Relaxed surfaces of ScMgZn2 (Fm-3m)

Miller indices refer to the conventional cell with roughly a = 6.5 Å. A slab's termination, or an adsorbate's site, needn't be the most stable one. Unless it was free, the lattice is the bulk crystal's, which may come from another functional.

A (110) slab (7 Mg, 7 Sc and 14 Zn atoms), relaxed in r2SCAN:
28
Lattice="4.6222 0 0 0 6.5367 0 0 0 28.7665" pbc="T T F"
Zn 2.311 1.564 7.437
Mg 0 3.268 7.368
Zn 2.311 4.973 7.437
Sc 0 0 7.473
Zn 0 1.656 9.726
Sc 2.311 3.268 9.74
Zn 0 4.881 9.726
Mg 2.311 0 9.799
Sc 0 0 12.064
Zn 2.311 1.648 12.08
Mg 0 3.268 12.062
Zn 2.311 4.888 12.08
Mg 2.311 0 14.383
Zn 0 1.627 14.383
Sc 2.311 3.268 14.383
Zn 0 4.91 14.383
Sc 0 0 16.702
Zn 2.311 1.648 16.687
Mg 0 3.268 16.704
Zn 2.311 4.888 16.687
Mg 2.311 0 18.967
Zn 0 1.656 19.04
Sc 2.311 3.268 19.027
Zn 0 4.881 19.04
Sc 0 0 21.293
Zn 2.311 1.564 21.33
Zn 2.311 4.973 21.33
Mg 0 3.268 21.398

A (331) slab (14 Mg, 14 Sc and 28 Zn atoms), relaxed in r2SCAN:
56
Lattice="9.2443 0 0 2.3111 10.0738 0 0 0 25.3974" pbc="T T F"
Mg 4.622 3.132 7.56
Zn 2.281 1.545 7.936
Zn 6.928 1.475 7.973
Sc 4.573 0.066 8.221
Sc 2.329 10.002 8.224
Zn 9.209 8.63 8.547
Zn 4.624 8.459 8.593
Mg 2.23 6.87 8.85
Mg 6.988 6.905 8.893
Zn 4.62 5.465 9.094
Zn 9.243 5.185 9.385
Zn 9.235 2.362 9.476
Sc 2.418 3.711 9.705
Sc 6.818 3.72 9.689
Zn 4.617 2.014 10.233
Mg 2.257 0.526 10.479
Mg 6.983 0.553 10.521
Zn 2.313 8.933 10.827
Zn 6.931 9.088 10.806
Sc 9.221 7.425 11.147
Sc 4.642 7.418 11.209
Zn 2.284 5.867 11.51
Zn 6.958 5.814 11.589
Mg 9.252 4.191 11.944
Mg 4.612 4.293 11.934
Zn 2.384 2.65 12.321
Zn 6.859 2.697 12.322
Sc 9.251 1.117 12.551
Sc 4.616 1.004 12.846
Zn 4.549 9.544 13.077
Zn 9.319 9.497 13.076
Mg 2.321 7.902 13.463
Mg 6.926 8.004 13.453
Zn 9.219 6.38 13.808
Zn 4.649 6.327 13.888
Sc 2.292 4.777 14.188
Sc 6.957 4.769 14.25
Zn 9.247 3.107 14.591
Zn 4.62 3.262 14.571
Mg 2.365 1.595 14.918
Mg 6.883 1.568 14.876
Zn 9.249 0.107 15.165
Sc 4.515 8.483 15.693
Sc 9.36 8.474 15.709
Zn 6.943 9.833 15.922
Zn 6.935 7.009 16.012
Zn 2.313 6.73 16.303
Mg 4.703 5.324 16.547
Mg 9.189 5.289 16.504
Zn 6.969 3.565 16.85
Zn 2.309 3.736 16.805
Sc 9.294 2.055 17.176
Sc 4.604 2.193 17.173
Zn 6.938 0.646 17.424
Zn 2.341 0.575 17.462
Mg 2.311 9.062 17.838

A (111) slab (8 Mg, 8 Sc and 16 Zn atoms), relaxed in r2SCAN with the first 14 atoms held:
32
Lattice="4.6222 0 0 0 8.0058 0 0 0 29.996" pbc="T T F"
Sc 0 2.669 12.167
Sc 2.311 6.672 12.167
Zn 2.311 1.334 13.111
Zn 0 5.337 13.111
Mg 0 0 14.054
Mg 2.311 4.003 14.054
Zn 0 2.669 14.998
Zn 2.311 6.672 14.998
Sc 2.311 1.334 15.941
Sc 0 5.337 15.941
Zn 0 0 16.885
Zn 2.311 4.003 16.885
Mg 0 2.669 17.828
Mg 2.311 6.672 17.828
Zn 0 5.368 7.769
Sc 2.311 3.925 8.38
Sc 0 0.062 8.503
Zn 2.311 6.605 9.097
Zn 0 2.734 9.296
Mg 2.311 1.296 10.215
Mg 0 5.365 10.385
Zn 2.311 3.967 11.193
Zn 0 0.024 11.28
Zn 2.311 1.298 18.698
Zn 0 5.376 18.805
Sc 0 0.09 19.729
Sc 2.311 3.906 19.713
Zn 2.311 6.624 20.658
Zn 0 2.734 21.063
Mg 2.311 1.187 21.548
Mg 0 5.488 21.566
Zn 2.311 3.942 22.27

A (211) slab (8 Mg, 8 Sc and 16 Zn atoms), relaxed in r2SCAN:
32
Lattice="4.6222 0 0 0 11.322 0 0 0 24.2401" pbc="T T F"
Mg 0 1.946 7.529
Sc 0 7.54 7.567
Zn 0 10.392 7.607
Zn 0 4.758 7.661
Zn 2.311 0.765 8.501
Zn 2.311 6.377 8.498
Mg 2.311 9.304 8.686
Sc 2.311 3.652 8.796
Sc 0 0.048 10.123
Mg 0 5.686 10.182
Zn 0 8.571 10.191
Zn 0 2.905 10.253
Sc 2.311 7.481 11.323
Mg 2.311 1.812 11.426
Zn 2.311 4.604 11.444
Zn 2.311 10.275 11.364
Zn 0 6.718 12.796
Mg 0 9.51 12.814
Zn 0 1.047 12.877
Sc 0 3.841 12.917
Zn 2.311 2.751 14.049
Zn 2.311 8.417 13.987
Mg 2.311 5.636 14.058
Sc 2.311 11.274 14.117
Sc 0 7.67 15.444
Mg 0 2.018 15.555
Zn 0 4.945 15.742
Zn 0 10.557 15.739
Zn 2.311 0.93 16.633
Zn 2.311 6.564 16.579
Sc 2.311 3.782 16.673
Mg 2.311 9.376 16.711
